Relaxed crystal structures

Ba2AlSbS5 (Pnma), relaxed in HSEsol:
{"group": "Pnma", "cell": {"a": 12.056, "b": 8.82, "c": 8.921}, "sites": [["Ba", "8d", 0.1772, 0.0068, 0.1207], ["Al", "4c", 0.4064, 0.25, 0.3248], ["Sb", "4c", 0.4784, 0.25, 0.9758], ["S", "4c", 0.0069, 0.25, 0.9716], ["S", "4c", 0.2279, 0.25, 0.3798], ["S", "4c", 0.2901, 0.25, 0.8823], ["S", "8d", 0.0537, 0.5524, 0.673]]}

Ba16Al7TiSnSb7S40 (Cm), relaxed in HSEsol:
{"group": "Cm", "cell": {"a": 17.827, "b": 17.702, "c": 12.056, "beta": 90.16}, "sites": [["Ti", "2a", 0.161, 0, 0.4081], ["Al", "2a", 0.6612, 0, 0.4059], ["Al", "2a", 0.0888, 0, 0.9071], ["Al", "2a", 0.5888, 0, 0.9075], ["Al", "4b", 0.3374, 0.2505, 0.5941], ["Al", "4b", 0.4117, 0.2504, 0.0931], ["Sb", "2a", 0.4881, 0, 0.4798], ["Sb", "2a", 0.9871, 0, 0.4795], ["Sb", "2a", 0.265, 0, 0.9774], ["Sn", "2a", 0.7649, 0, 0.9823], ["Sb", "4b", 0.0122, 0.2515, 0.5219], ["Sb", "4b", 0.2372, 0.2526, 0.0206], ["S", "2a", 0.4845, 0, 0.0061], ["S", "2a", 0.9873, 0, 0.0081], ["S", "2a", 0.264, 0, 0.5069], ["S", "2a", 0.7642, 0, 0.504], ["S", "4b", 0.0133, 0.2471, 0.9927], ["S", "4b", 0.2355, 0.2489, 0.4935], ["S", "2a", 0.1902, 0, 0.2303], ["S", "2a", 0.6877, 0, 0.2279], ["S", "2a", 0.0625, 0, 0.728], ["S", "2a", 0.5593, 0, 0.7274], ["S", "4b", 0.3114, 0.2494, 0.7728], ["S", "4b", 0.441, 0.2519, 0.2718], ["S", "2a", 0.4391, 0, 0.2916], ["S", "2a", 0.9425, 0, 0.2919], ["S", "2a", 0.3093, 0, 0.7885], ["S", "2a", 0.8117, 0, 0.7833], ["S", "4b", 0.059, 0.2492, 0.7096], ["S", "4b", 0.1905, 0.2497, 0.2094], ["S", "4b", 0.3363, 0.1517, 0.0538], ["S", "4b", 0.8361, 0.1512, 0.055], ["S", "4b", 0.4131, 0.1517, 0.5535], ["S", "4b", 0.9135, 0.1514, 0.5519], ["S", "4b", 0.1648, 0.098, 0.9496], ["S", "4b", 0.6578, 0.1028, 0.9438], ["S", "4b", 0.088, 0.0998, 0.4489], ["S", "4b", 0.5857, 0.0988, 0.4471], ["Ba", "4b", 0.0588, 0.1239, 0.1729], ["Ba", "4b", 0.5605, 0.1208, 0.1724], ["Ba", "4b", 0.1901, 0.1248, 0.685], ["Ba", "4b", 0.6912, 0.1186, 0.6824], ["Ba", "4b", 0.4443, 0.1289, 0.8249], ["Ba", "4b", 0.9363, 0.1257, 0.8222], ["Ba", "4b", 0.3143, 0.1328, 0.3204], ["Ba", "4b", 0.8078, 0.1279, 0.3222]]}

Ba16CuAl6TaSb8S40 (Cm), relaxed in HSEsol:
{"group": "Cm", "cell": {"a": 17.805, "b": 17.657, "c": 12.067, "beta": 90.11}, "sites": [["Ta", "2a", 0.1573, 0, 0.4096], ["Al", "2a", 0.6647, 0, 0.406], ["Cu", "2a", 0.0799, 0, 0.9], ["Al", "2a", 0.5904, 0, 0.9069], ["Al", "4b", 0.3362, 0.2496, 0.5953], ["Al", "4b", 0.412, 0.2493, 0.0912], ["Sb", "2a", 0.4905, 0, 0.4788], ["Sb", "2a", 0.9813, 0, 0.4893], ["Sb", "2a", 0.2524, 0, 0.9736], ["Sb", "2a", 0.7669, 0, 0.9776], ["Sb", "4b", 0.0114, 0.2535, 0.5226], ["Sb", "4b", 0.2365, 0.2436, 0.0198], ["S", "2a", 0.4882, 0, 0.0074], ["S", "2a", 0.9759, 0, 0.0076], ["S", "2a", 0.2638, 0, 0.5074], ["S", "2a", 0.767, 0, 0.5062], ["S", "4b", 0.0142, 0.2526, 0.9907], ["S", "4b", 0.2351, 0.2485, 0.4932], ["S", "2a", 0.1897, 0, 0.2298], ["S", "2a", 0.6912, 0, 0.2278], ["S", "2a", 0.06, 0, 0.711], ["S", "2a", 0.5607, 0, 0.7286], ["S", "4b", 0.3115, 0.251, 0.7733], ["S", "4b", 0.4427, 0.2512, 0.2698], ["S", "2a", 0.4402, 0, 0.2922], ["S", "2a", 0.9424, 0, 0.2964], ["S", "2a", 0.3049, 0, 0.7872], ["S", "2a", 0.8094, 0, 0.7874], ["S", "4b", 0.0577, 0.2534, 0.7101], ["S", "4b", 0.1901, 0.2449, 0.209], ["S", "4b", 0.3382, 0.1487, 0.0543], ["S", "4b", 0.8361, 0.1531, 0.0542], ["S", "4b", 0.4119, 0.1503, 0.5526], ["S", "4b", 0.9135, 0.1523, 0.5521], ["S", "4b", 0.1606, 0.103, 0.9495], ["S", "4b", 0.6662, 0.0985, 0.9467], ["S", "4b", 0.0849, 0.1022, 0.4463], ["S", "4b", 0.5884, 0.0988, 0.4461], ["Ba", "4b", 0.0533, 0.1192, 0.1581], ["Ba", "4b", 0.5628, 0.1225, 0.1744], ["Ba", "4b", 0.1847, 0.1233, 0.6951], ["Ba", "4b", 0.6914, 0.1207, 0.6794], ["Ba", "4b", 0.439, 0.1274, 0.8246], ["Ba", "4b", 0.9451, 0.1229, 0.8263], ["Ba", "4b", 0.3158, 0.1349, 0.3189], ["Ba", "4b", 0.8104, 0.129, 0.3192]]}

Ba16Al8SnSb7S39Cl (Cm), relaxed in HSEsol:
{"group": "Cm", "cell": {"a": 17.844, "b": 17.69, "c": 12.013, "beta": 89.86}, "sites": [["Al", "2a", 0.1656, 0, 0.4038], ["Al", "2a", 0.6624, 0, 0.404], ["Al", "2a", 0.0897, 0, 0.9038], ["Al", "2a", 0.5902, 0, 0.9056], ["Al", "4b", 0.3403, 0.2507, 0.5922], ["Al", "4b", 0.4123, 0.2497, 0.0924], ["Sb", "2a", 0.4891, 0, 0.4777], ["Sb", "2a", 0.9902, 0, 0.4745], ["Sb", "2a", 0.2569, 0, 1.0091], ["Sn", "2a", 0.7661, 0, 0.9806], ["Sb", "4b", 0.0146, 0.2504, 0.5185], ["Sb", "4b", 0.2379, 0.2529, 0.0189], ["S", "2a", 0.4854, 0, 0.0036], ["S", "2a", 0.9882, 0, 0.0046], ["S", "2a", 0.2665, 0, 0.5045], ["S", "2a", 0.765, 0, 0.5021], ["S", "4b", 0.0141, 0.2472, 0.9914], ["S", "4b", 0.2383, 0.2501, 0.4918], ["S", "2a", 0.1938, 0, 0.2191], ["S", "2a", 0.689, 0, 0.2253], ["S", "2a", 0.0656, 0, 0.7246], ["S", "2a", 0.561, 0, 0.7252], ["S", "4b", 0.3129, 0.2478, 0.7711], ["S", "4b", 0.4408, 0.2506, 0.2712], ["S", "2a", 0.4416, 0, 0.2886], ["S", "2a", 0.9425, 0, 0.2872], ["Cl", "2a", 0.3131, 0, 0.7946], ["S", "2a", 0.8132, 0, 0.7808], ["S", "4b", 0.0614, 0.2481, 0.7072], ["S", "4b", 0.1912, 0.2498, 0.2082], ["S", "4b", 0.3368, 0.1511, 0.0512], ["S", "4b", 0.8373, 0.1517, 0.0527], ["S", "4b", 0.4161, 0.1519, 0.5524], ["S", "4b", 0.9161, 0.1509, 0.5499], ["S", "4b", 0.1669, 0.0972, 0.9486], ["S", "4b", 0.6591, 0.1028, 0.9419], ["S", "4b", 0.0901, 0.0984, 0.4393], ["S", "4b", 0.5871, 0.0988, 0.4454], ["Ba", "4b", 0.059, 0.1233, 0.1738], ["Ba", "4b", 0.5617, 0.1207, 0.1718], ["Ba", "4b", 0.1908, 0.1247, 0.6733], ["Ba", "4b", 0.6931, 0.1188, 0.6799], ["Ba", "4b", 0.4482, 0.1308, 0.8237], ["Ba", "4b", 0.9372, 0.1257, 0.8194], ["Ba", "4b", 0.3142, 0.131, 0.3221], ["Ba", "4b", 0.8095, 0.1274, 0.3201]]}

Ba16InAl7TaSb7S40 (Cm), relaxed in HSEsol:
{"group": "Cm", "cell": {"a": 17.848, "b": 17.797, "c": 12.065, "beta": 89.86}, "sites": [["Ta", "2a", 0.1593, 0, 0.4104], ["Al", "2a", 0.662, 0, 0.4049], ["Al", "2a", 0.0899, 0, 0.9064], ["Al", "2a", 0.5887, 0, 0.9061], ["Al", "4b", 0.3374, 0.2476, 0.5956], ["Al", "4b", 0.4121, 0.2501, 0.0918], ["Sb", "2a", 0.4878, 0, 0.4784], ["In", "2a", 0.9613, 0, 0.4997], ["Sb", "2a", 0.2639, 0, 0.9772], ["Sb", "2a", 0.7631, 0, 0.9786], ["Sb", "4b", 0.0115, 0.2538, 0.5216], ["Sb", "4b", 0.2373, 0.2501, 0.0226], ["S", "2a", 0.4866, 0, 0.0069], ["S", "2a", 0.9863, 0, 0.0019], ["S", "2a", 0.2665, 0, 0.5093], ["S", "2a", 0.7632, 0, 0.5066], ["S", "4b", 0.0142, 0.2495, 0.9919], ["S", "4b", 0.2362, 0.2504, 0.4953], ["S", "2a", 0.1899, 0, 0.2277], ["S", "2a", 0.6887, 0, 0.2265], ["S", "2a", 0.0673, 0, 0.728], ["S", "2a", 0.5611, 0, 0.7279], ["S", "4b", 0.311, 0.2486, 0.7744], ["S", "4b", 0.4403, 0.2505, 0.2706], ["S", "2a", 0.4378, 0, 0.2921], ["S", "2a", 0.9366, 0, 0.2807], ["S", "2a", 0.3086, 0, 0.7884], ["S", "2a", 0.8097, 0, 0.7897], ["S", "4b", 0.059, 0.2525, 0.7094], ["S", "4b", 0.1904, 0.2502, 0.2103], ["S", "4b", 0.3362, 0.1518, 0.0546], ["S", "4b", 0.8364, 0.1521, 0.0518], ["S", "4b", 0.4127, 0.1485, 0.5538], ["S", "4b", 0.9137, 0.1567, 0.5543], ["S", "4b", 0.1648, 0.0979, 0.9526], ["S", "4b", 0.6645, 0.0981, 0.9464], ["S", "4b", 0.0938, 0.1039, 0.4485], ["S", "4b", 0.5863, 0.098, 0.4451], ["Ba", "4b", 0.0527, 0.1198, 0.178], ["Ba", "4b", 0.5606, 0.1217, 0.1766], ["Ba", "4b", 0.1889, 0.1255, 0.6843], ["Ba", "4b", 0.691, 0.1209, 0.6763], ["Ba", "4b", 0.4408, 0.1283, 0.8238], ["Ba", "4b", 0.9406, 0.1276, 0.8195], ["Ba", "4b", 0.3113, 0.1356, 0.3223], ["Ba", "4b", 0.814, 0.124, 0.3204]]}

Ba16AgAl6NbSb8S40 (Cm), relaxed in HSEsol:
{"group": "Cm", "cell": {"a": 17.882, "b": 17.636, "c": 12.07, "beta": 89.77}, "sites": [["Nb", "2a", 0.1569, 0, 0.408], ["Al", "2a", 0.6637, 0, 0.4053], ["Ag", "2a", 0.0782, 0, 0.899], ["Al", "2a", 0.5907, 0, 0.9069], ["Al", "4b", 0.3364, 0.2496, 0.5958], ["Al", "4b", 0.4129, 0.251, 0.0922], ["Sb", "2a", 0.4902, 0, 0.4793], ["Sb", "2a", 0.9813, 0, 0.4859], ["Sb", "2a", 0.259, 0, 0.9755], ["Sb", "2a", 0.7664, 0, 0.9776], ["Sb", "4b", 0.0111, 0.2527, 0.5222], ["Sb", "4b", 0.2379, 0.2443, 0.0215], ["S", "2a", 0.4885, 0, 0.0075], ["S", "2a", 0.9661, 0, 0.0123], ["S", "2a", 0.2623, 0, 0.5068], ["S", "2a", 0.7652, 0, 0.5054], ["S", "4b", 0.0145, 0.2507, 0.9903], ["S", "4b", 0.2356, 0.248, 0.4947], ["S", "2a", 0.1911, 0, 0.2291], ["S", "2a", 0.6905, 0, 0.2271], ["S", "2a", 0.0599, 0, 0.6968], ["S", "2a", 0.5609, 0, 0.7287], ["S", "4b", 0.3111, 0.2508, 0.774], ["S", "4b", 0.4431, 0.2523, 0.2706], ["S", "2a", 0.4403, 0, 0.293], ["S", "2a", 0.9413, 0, 0.2935], ["S", "2a", 0.3069, 0, 0.7863], ["S", "2a", 0.8082, 0, 0.7863], ["S", "4b", 0.0572, 0.2523, 0.7095], ["S", "4b", 0.1902, 0.2451, 0.2104], ["S", "4b", 0.34, 0.1501, 0.0559], ["S", "4b", 0.8366, 0.1517, 0.0556], ["S", "4b", 0.4123, 0.1505, 0.553], ["S", "4b", 0.913, 0.1519, 0.5524], ["S", "4b", 0.1687, 0.1051, 0.9537], ["S", "4b", 0.6659, 0.0988, 0.9464], ["S", "4b", 0.0838, 0.1024, 0.4407], ["S", "4b", 0.5877, 0.099, 0.4458], ["Ba", "4b", 0.0537, 0.1184, 0.1577], ["Ba", "4b", 0.5628, 0.123, 0.1741], ["Ba", "4b", 0.1851, 0.1234, 0.6947], ["Ba", "4b", 0.6905, 0.1209, 0.6789], ["Ba", "4b", 0.4397, 0.1278, 0.825], ["Ba", "4b", 0.9412, 0.1236, 0.8252], ["Ba", "4b", 0.3161, 0.1351, 0.3195], ["Ba", "4b", 0.8103, 0.1284, 0.3193]]}

Ba16Al7TiGeSb7S40 (Cm), relaxed in HSEsol:
{"group": "Cm", "cell": {"a": 17.836, "b": 17.644, "c": 12.049, "beta": 90.07}, "sites": [["Ti", "2a", 0.1616, 0, 0.408], ["Al", "2a", 0.6616, 0, 0.4052], ["Al", "2a", 0.0891, 0, 0.9074], ["Al", "2a", 0.5886, 0, 0.9071], ["Al", "4b", 0.337, 0.2508, 0.5942], ["Al", "4b", 0.4114, 0.2521, 0.093], ["Sb", "2a", 0.4882, 0, 0.4794], ["Sb", "2a", 0.9876, 0, 0.4795], ["Sb", "2a", 0.2651, 0, 0.9773], ["Ge", "2a", 0.7578, 0, 0.9728], ["Sb", "4b", 0.0117, 0.2512, 0.5222], ["Sb", "4b", 0.2377, 0.2543, 0.0206], ["S", "2a", 0.4848, 0, 0.0061], ["S", "2a", 0.9879, 0, 0.0089], ["S", "2a", 0.2643, 0, 0.5069], ["S", "2a", 0.7639, 0, 0.5051], ["S", "4b", 0.0133, 0.2471, 0.9924], ["S", "4b", 0.2353, 0.2492, 0.4936], ["S", "2a", 0.191, 0, 0.2301], ["S", "2a", 0.6889, 0, 0.2274], ["S", "2a", 0.0617, 0, 0.7285], ["S", "2a", 0.5587, 0, 0.7275], ["S", "4b", 0.3107, 0.2496, 0.7729], ["S", "4b", 0.4411, 0.2525, 0.2716], ["S", "2a", 0.4393, 0, 0.2912], ["S", "2a", 0.9434, 0, 0.2921], ["S", "2a", 0.3092, 0, 0.7881], ["S", "2a", 0.8067, 0, 0.7914], ["S", "4b", 0.0583, 0.2492, 0.7101], ["S", "4b", 0.1907, 0.2505, 0.2096], ["S", "4b", 0.3364, 0.1528, 0.0536], ["S", "4b", 0.8361, 0.1487, 0.0548], ["S", "4b", 0.4127, 0.1516, 0.5535], ["S", "4b", 0.9132, 0.1507, 0.5527], ["S", "4b", 0.1652, 0.0983, 0.9495], ["S", "4b", 0.6612, 0.1, 0.9445], ["S", "4b", 0.0886, 0.1001, 0.4489], ["S", "4b", 0.5858, 0.099, 0.4466], ["Ba", "4b", 0.0596, 0.124, 0.173], ["Ba", "4b", 0.5609, 0.1208, 0.1725], ["Ba", "4b", 0.1897, 0.1249, 0.6849], ["Ba", "4b", 0.6904, 0.1188, 0.6822], ["Ba", "4b", 0.4429, 0.1291, 0.8247], ["Ba", "4b", 0.9351, 0.1251, 0.8242], ["Ba", "4b", 0.3145, 0.1331, 0.3201], ["Ba", "4b", 0.8081, 0.1272, 0.3215]]}

Ba16CuAl6TaSb8S40 (Cm), relaxed in HSEsol:
{"group": "Cm", "cell": {"a": 17.804, "b": 17.648, "c": 15.012, "beta": 126.59}, "sites": [["Ta", "2a", 0.3649, 0, 0.4101], ["Al", "2a", 0.8645, 0, 0.4053], ["Cu", "2a", 0.5307, 0, 0.9001], ["Al", "2a", 0.0439, 0, 0.9069], ["Al", "4b", 0.634, 0.2513, 0.5954], ["Al", "4b", 0.9574, 0.2494, 0.0913], ["Sb", "2a", 0.7281, 0, 0.4799], ["Sb", "2a", 0.2287, 0, 0.4899], ["Sb", "2a", 0.7384, 0, 0.9761], ["Sb", "2a", 0.2564, 0, 0.9756], ["Sb", "4b", 0.2727, 0.2535, 0.5224], ["Sb", "4b", 0.7458, 0.2433, 0.0189], ["S", "2a", 0.992, 0, 0.0075], ["S", "2a", 0.4808, 0, 0.0078], ["S", "2a", 0.52, 0, 0.5075], ["S", "2a", 0.0175, 0, 0.5062], ["S", "4b", 0.5094, 0.2522, 0.9909], ["S", "4b", 0.4817, 0.2499, 0.4931], ["S", "2a", 0.3056, 0, 0.2295], ["S", "2a", 0.8043, 0, 0.2278], ["S", "2a", 0.4156, 0, 0.71], ["S", "2a", 0.9248, 0, 0.729], ["S", "4b", 0.6984, 0.2525, 0.7736], ["S", "4b", 0.5777, 0.2531, 0.2702], ["S", "2a", 0.5837, 0, 0.2942], ["S", "2a", 0.0924, 0, 0.2955], ["S", "2a", 0.6985, 0, 0.7883], ["S", "2a", 0.203, 0, 0.7865], ["S", "4b", 0.4132, 0.2536, 0.7101], ["S", "4b", 0.2941, 0.2522, 0.2083], ["S", "4b", 0.8649, 0.1487, 0.0539], ["S", "4b", 0.3637, 0.1527, 0.0549], ["S", "4b", 0.6874, 0.1515, 0.5524], ["S", "4b", 0.1907, 0.1509, 0.5527], ["S", "4b", 0.6338, 0.1043, 0.9478], ["S", "4b", 0.1407, 0.0981, 0.9484], ["S", "4b", 0.3116, 0.1026, 0.4475], ["S", "4b", 0.8079, 0.0987, 0.4446], ["Ba", "4b", 0.1428, 0.1253, 0.1687], ["Ba", "4b", 0.6399, 0.1167, 0.1647], ["Ba", "4b", 0.5335, 0.1235, 0.6952], ["Ba", "4b", 0.0295, 0.1208, 0.6786], ["Ba", "4b", 0.8496, 0.1275, 0.8238], ["Ba", "4b", 0.3608, 0.1228, 0.8278], ["Ba", "4b", 0.4744, 0.1368, 0.3168], ["Ba", "4b", 0.9699, 0.1271, 0.3208]]}

Ba16CuAl6TaSb8S40 (P1), relaxed in HSEsol:
{"group": "P1", "cell": {"a": 12.519, "b": 12.57, "c": 14.95, "alpha": 114.77, "beta": 114.91, "gamma": 89.59}, "sites": [["Ta", "1a", 0.3625, 0.3631, 0.4099], ["Cu", "1a", 0.3864, 0.8698, 0.6], ["Al", "1a", 0.8646, 0.8665, 0.4062], ["Al", "1a", 0.5394, 0.5395, 0.9049], ["Al", "1a", 0.041, 0.0396, 0.9054], ["Al", "1a", 0.8877, 0.3858, 0.5943], ["Al", "1a", 0.2077, 0.7062, 0.093], ["Al", "1a", 0.7102, 0.2085, 0.0923], ["Sb", "1a", 0.7231, 0.7331, 0.4812], ["Sb", "1a", 0.2377, 0.19, 0.4887], ["Sb", "1a", 0.7505, 0.7507, 0.9782], ["Sb", "1a", 0.2514, 0.251, 0.9755], ["Sb", "1a", 0.0229, 0.5296, 0.5226], ["Sb", "1a", 0.5178, 0.01, 0.5222], ["Sb", "1a", 0.9979, 0.4958, 0.0201], ["Sb", "1a", 0.4993, 0.9987, 0.0171], ["S", "1a", 0.4875, 0.4883, 0.0059], ["S", "1a", 0.9916, 0.9893, 0.0087], ["S", "1a", 0.5211, 0.5162, 0.5092], ["S", "1a", 0.0162, 0.0205, 0.5059], ["S", "1a", 0.2597, 0.7578, 0.9919], ["S", "1a", 0.7615, 0.2611, 0.992], ["S", "1a", 0.2213, 0.724, 0.491], ["S", "1a", 0.7337, 0.2355, 0.495], ["S", "1a", 0.3073, 0.3007, 0.2288], ["S", "1a", 0.8032, 0.804, 0.2273], ["S", "1a", 0.4255, 0.4263, 0.7254], ["S", "1a", 0.926, 0.9239, 0.7277], ["S", "1a", 0.4501, 0.9548, 0.7858], ["S", "1a", 0.9485, 0.4466, 0.7731], ["S", "1a", 0.3246, 0.8275, 0.271], ["S", "1a", 0.831, 0.3245, 0.2712], ["S", "1a", 0.5817, 0.5872, 0.294], ["S", "1a", 0.0983, 0.0747, 0.2956], ["S", "1a", 0.7027, 0.7001, 0.7881], ["S", "1a", 0.2024, 0.2055, 0.7881], ["S", "1a", 0.1626, 0.6661, 0.7119], ["S", "1a", 0.6592, 0.1586, 0.7076], ["S", "1a", 0.0432, 0.5394, 0.2073], ["S", "1a", 0.5465, 0.0472, 0.21], ["S", "1a", 0.2133, 0.514, 0.0569], ["S", "1a", 0.5171, 0.2147, 0.0566], ["S", "1a", 0.7159, 0.0157, 0.0559], ["S", "1a", 0.0135, 0.7092, 0.0538], ["S", "1a", 0.5416, 0.8355, 0.5544], ["S", "1a", 0.8401, 0.5395, 0.5531], ["S", "1a", 0.0406, 0.345, 0.5524], ["S", "1a", 0.3285, 0.038, 0.551], ["S", "1a", 0.5376, 0.7351, 0.9474], ["S", "1a", 0.7361, 0.5393, 0.9501], ["S", "1a", 0.0393, 0.2348, 0.9477], ["S", "1a", 0.2373, 0.0399, 0.9478], ["S", "1a", 0.2096, 0.4208, 0.4417], ["S", "1a", 0.4177, 0.2087, 0.452], ["S", "1a", 0.7093, 0.9115, 0.4458], ["S", "1a", 0.906, 0.713, 0.446], ["Ba", "1a", 0.021, 0.2664, 0.1716], ["Ba", "1a", 0.2707, 0.016, 0.1708], ["Ba", "1a", 0.5273, 0.7704, 0.177], ["Ba", "1a", 0.7686, 0.5282, 0.1784], ["Ba", "1a", 0.4046, 0.667, 0.683], ["Ba", "1a", 0.6597, 0.4062, 0.6887], ["Ba", "1a", 0.9059, 0.1474, 0.6765], ["Ba", "1a", 0.161, 0.9073, 0.6733], ["Ba", "1a", 0.7137, 0.9758, 0.8183], ["Ba", "1a", 0.9789, 0.7231, 0.822], ["Ba", "1a", 0.223, 0.4797, 0.821], ["Ba", "1a", 0.4783, 0.2165, 0.8217], ["Ba", "1a", 0.3387, 0.6176, 0.3339], ["Ba", "1a", 0.6114, 0.3413, 0.3213], ["Ba", "1a", 0.8443, 0.0991, 0.3232], ["Ba", "1a", 0.0993, 0.8332, 0.3272]]}

Ba16CuAl6NbSb8S40 (P1), relaxed in HSEsol:
{"group": "P1", "cell": {"a": 12.517, "b": 12.568, "c": 14.95, "alpha": 114.81, "beta": 114.93, "gamma": 89.51}, "sites": [["Nb", "1a", 0.3626, 0.3635, 0.4097], ["Cu", "1a", 0.3862, 0.8695, 0.5997], ["Al", "1a", 0.8646, 0.8663, 0.4062], ["Al", "1a", 0.5395, 0.5395, 0.9049], ["Al", "1a", 0.0409, 0.0396, 0.9055], ["Al", "1a", 0.8878, 0.3857, 0.5942], ["Al", "1a", 0.2078, 0.7064, 0.093], ["Al", "1a", 0.7103, 0.2085, 0.0924], ["Sb", "1a", 0.7232, 0.7331, 0.4814], ["Sb", "1a", 0.2387, 0.1904, 0.4887], ["Sb", "1a", 0.7505, 0.7505, 0.978], ["Sb", "1a", 0.2514, 0.251, 0.9759], ["Sb", "1a", 0.0232, 0.5291, 0.5224], ["Sb", "1a", 0.5176, 0.0106, 0.5219], ["Sb", "1a", 0.9981, 0.496, 0.0199], ["Sb", "1a", 0.4994, 0.9989, 0.017], ["S", "1a", 0.4877, 0.4885, 0.0061], ["S", "1a", 0.9914, 0.9895, 0.0088], ["S", "1a", 0.521, 0.5166, 0.5091], ["S", "1a", 0.0161, 0.0202, 0.506], ["S", "1a", 0.2597, 0.7578, 0.9918], ["S", "1a", 0.7614, 0.2609, 0.9918], ["S", "1a", 0.2213, 0.7233, 0.4908], ["S", "1a", 0.7338, 0.2355, 0.4949], ["S", "1a", 0.307, 0.3012, 0.2285], ["S", "1a", 0.8033, 0.804, 0.2273], ["S", "1a", 0.4254, 0.4262, 0.7255], ["S", "1a", 0.926, 0.9239, 0.7277], ["S", "1a", 0.4497, 0.9544, 0.7855], ["S", "1a", 0.9484, 0.4466, 0.7729], ["S", "1a", 0.3247, 0.8277, 0.271], ["S", "1a", 0.8311, 0.3246, 0.2712], ["S", "1a", 0.5818, 0.5872, 0.2941], ["S", "1a", 0.0984, 0.075, 0.2958], ["S", "1a", 0.7027, 0.6999, 0.7878], ["S", "1a", 0.2025, 0.2056, 0.7885], ["S", "1a", 0.1626, 0.6657, 0.7117], ["S", "1a", 0.6592, 0.1588, 0.7074], ["S", "1a", 0.0433, 0.5394, 0.2071], ["S", "1a", 0.5463, 0.0472, 0.2098], ["S", "1a", 0.2135, 0.5141, 0.057], ["S", "1a", 0.5171, 0.2149, 0.0567], ["S", "1a", 0.716, 0.0156, 0.056], ["S", "1a", 0.0135, 0.7095, 0.054], ["S", "1a", 0.5413, 0.8359, 0.5541], ["S", "1a", 0.8405, 0.5394, 0.5529], ["S", "1a", 0.0408, 0.3446, 0.5524], ["S", "1a", 0.3287, 0.038, 0.5511], ["S", "1a", 0.5376, 0.7351, 0.9474], ["S", "1a", 0.7362, 0.5392, 0.95], ["S", "1a", 0.0391, 0.2349, 0.9477], ["S", "1a", 0.2372, 0.0398, 0.9479], ["S", "1a", 0.2104, 0.4211, 0.442], ["S", "1a", 0.4178, 0.2086, 0.4516], ["S", "1a", 0.7093, 0.9115, 0.4458], ["S", "1a", 0.906, 0.7127, 0.4459], ["Ba", "1a", 0.0211, 0.2665, 0.1715], ["Ba", "1a", 0.2707, 0.0164, 0.1711], ["Ba", "1a", 0.5274, 0.7705, 0.177], ["Ba", "1a", 0.7687, 0.5282, 0.1784], ["Ba", "1a", 0.4049, 0.667, 0.6831], ["Ba", "1a", 0.6595, 0.4061, 0.6883], ["Ba", "1a", 0.906, 0.1475, 0.6765], ["Ba", "1a", 0.161, 0.9071, 0.6733], ["Ba", "1a", 0.7135, 0.9757, 0.818], ["Ba", "1a", 0.9789, 0.7231, 0.8218], ["Ba", "1a", 0.223, 0.4796, 0.8211], ["Ba", "1a", 0.4782, 0.2165, 0.8217], ["Ba", "1a", 0.339, 0.6176, 0.3337], ["Ba", "1a", 0.611, 0.3413, 0.3212], ["Ba", "1a", 0.8444, 0.099, 0.3231], ["Ba", "1a", 0.0994, 0.8334, 0.3273]]}

Ba16CuAl6NbSb8S40 (Cm), relaxed in HSEsol:
{"group": "Cm", "cell": {"a": 17.806, "b": 17.64, "c": 15.014, "beta": 126.61}, "sites": [["Nb", "2a", 0.3653, 0, 0.4098], ["Al", "2a", 0.8644, 0, 0.4052], ["Cu", "2a", 0.5305, 0, 0.8998], ["Al", "2a", 0.0439, 0, 0.9069], ["Al", "4b", 0.634, 0.2513, 0.5954], ["Al", "4b", 0.9575, 0.2494, 0.0913], ["Sb", "2a", 0.7281, 0, 0.48], ["Sb", "2a", 0.2295, 0, 0.4897], ["Sb", "2a", 0.7383, 0, 0.9758], ["Sb", "2a", 0.2564, 0, 0.9759], ["Sb", "4b", 0.2726, 0.2531, 0.5222], ["Sb", "4b", 0.7459, 0.2432, 0.0188], ["S", "2a", 0.992, 0, 0.0075], ["S", "2a", 0.4809, 0, 0.0077], ["S", "2a", 0.5201, 0, 0.5072], ["S", "2a", 0.0174, 0, 0.5063], ["S", "4b", 0.5095, 0.2523, 0.9909], ["S", "4b", 0.4816, 0.2498, 0.4931], ["S", "2a", 0.306, 0, 0.2293], ["S", "2a", 0.8043, 0, 0.2277], ["S", "2a", 0.4154, 0, 0.7101], ["S", "2a", 0.9248, 0, 0.7289], ["S", "4b", 0.6984, 0.2524, 0.7736], ["S", "4b", 0.5778, 0.2532, 0.2703], ["S", "2a", 0.5837, 0, 0.2942], ["S", "2a", 0.0925, 0, 0.2954], ["S", "2a", 0.6982, 0, 0.7878], ["S", "2a", 0.2031, 0, 0.7867], ["S", "4b", 0.4131, 0.2535, 0.7101], ["S", "4b", 0.2942, 0.2522, 0.2083], ["S", "4b", 0.8649, 0.1486, 0.0539], ["S", "4b", 0.3638, 0.1526, 0.0549], ["S", "4b", 0.6874, 0.1516, 0.5521], ["S", "4b", 0.1906, 0.1507, 0.5529], ["S", "4b", 0.6338, 0.1044, 0.9477], ["S", "4b", 0.1407, 0.0982, 0.9485], ["S", "4b", 0.3119, 0.1024, 0.4477], ["S", "4b", 0.8078, 0.0988, 0.4446], ["Ba", "4b", 0.143, 0.1252, 0.169], ["Ba", "4b", 0.64, 0.1168, 0.1647], ["Ba", "4b", 0.5334, 0.1235, 0.695], ["Ba", "4b", 0.0295, 0.1208, 0.6785], ["Ba", "4b", 0.8496, 0.1275, 0.8237], ["Ba", "4b", 0.3607, 0.1228, 0.8278], ["Ba", "4b", 0.4744, 0.1368, 0.3167], ["Ba", "4b", 0.97, 0.1271, 0.3208]]}
